Relaxed structures from a DFT study of the aqueous cleavage of the Si-F bond of Si(OSiH3)3-F (a cluster model of fluorinated SiO2) by H3PO4; 3 further explicit waters

They can include metastable forms and fragments. Learned potentials proposed many of the starting structures.

The reactants' complex (1 F, 18 H, 10 O, 1 P and 4 Si atoms, singlet), relaxed in B3LYP-D4 in a continuum of water:
34
pbc="F F F"
Si 3.103 1.787 1.09
O 2.698 0.542 0.041
Si 2.429 0.309 -1.55
O 2.214 -1.247 -1.846
Si 1.231 -2.521 -2.241
O 1.258 1.255 -2.097
Si -0.211 2.002 -1.94
F 3.767 0.754 -2.315
O -0.972 -1.932 2.001
P -0.037 -0.974 1.36
O 1.453 -1.477 1.475
O -0.005 0.45 2.023
O -0.284 -0.771 -0.175
O -2.719 -1 -0.938
O -2.362 1.535 2.079
O -3.514 -0.929 1.677
H 3.108 1.206 2.446
H 2.099 2.866 0.968
H 4.445 2.291 0.724
H 0.982 -3.347 -1.042
H -0.035 -2.028 -2.824
H 1.964 -3.322 -3.249
H -0.461 2.334 -0.522
H -0.151 3.242 -2.747
H -1.272 1.115 -2.464
H -4.261 -1.353 2.124
H 2.101 -0.897 1.013
H -0.907 0.926 2.062
H -1.255 -0.861 -0.501
H -3.201 -0.962 -0.076
H -2.927 0.728 2
H -2.581 1.92 2.942
H -2.993 -0.207 -1.426
H -2.704 -1.434 1.93

The products' complex (1 F, 18 H, 10 O, 1 P and 4 Si atoms, singlet), relaxed in B3LYP-D4 in a continuum of water:
34
pbc="F F F"
Si 0.984 -0.426 -3.212
O 0.045 0.003 -1.921
Si -0.522 -0.34 -0.455
O -2.14 -0.491 -0.515
Si -3.321 -0.529 -1.692
O 0.113 -1.693 0.129
Si 1.279 -2.554 0.919
F 3.361 0.74 -1.098
O 2.202 0.572 0.999
P 1.017 1.42 1.398
O 1.199 2.924 0.981
O 0.644 1.388 2.856
O -0.248 0.919 0.557
O -2.968 -0.572 2.227
O 2.085 3.155 -1.46
O -0.904 -0.322 3.708
H 1.94 -1.481 -2.808
H 1.695 0.776 -3.693
H 0.093 -0.94 -4.278
H -3.379 0.785 -2.37
H -3 -1.593 -2.669
H -4.594 -0.817 -1
H 2.592 -2.362 0.267
H 1.329 -2.138 2.339
H 0.885 -3.979 0.834
H -1.721 -0.418 3.081
H 1.523 3.056 0.026
H -0.221 0.423 3.322
H -3.585 0.16 2.388
H -0.439 -1.178 3.721
H 2.59 2.318 -1.539
H 1.366 3.078 -2.107
H -2.771 -0.537 1.268
H 2.871 0.653 -0.202

An intermediate (1 F, 18 H, 10 O, 1 P and 4 Si atoms, singlet), relaxed in B3LYP-D4 in a continuum of water:
34
pbc="F F F"
Si 3.23 1.073 1.018
O 1.645 0.553 0.972
Si 0.572 0.427 -0.309
O 0.498 -0.936 -1.269
Si 1.483 -1.442 -2.512
O -0.423 1.716 -0.661
Si -0.303 2.866 -1.86
F 1.804 1.079 -1.363
O -1.306 -1.988 2.54
P -1.018 -0.554 2.219
O 0.193 -0.019 3.088
O -2.273 0.304 2.598
O -0.668 -0.282 0.75
O -1.929 -2.248 -1.276
O -2.193 2.547 1.33
O -2.016 -3.625 0.808
H 3.635 0.934 2.436
H 3.339 2.492 0.613
H 4.092 0.22 0.172
H 1.365 -0.559 -3.694
H 2.892 -1.526 -2.068
H 0.997 -2.796 -2.868
H 0.825 3.791 -1.611
H -0.164 2.227 -3.188
H -1.575 3.624 -1.808
H -1.364 -4.346 0.764
H 0.931 0.26 2.479
H -2.275 1.232 2.172
H -1.93 -2.764 -2.098
H -1.975 -3.092 -0.104
H -1.069 -1.762 -1.26
H -1.746 3.258 1.815
H -1.567 2.287 0.616
H -1.709 -2.95 1.559
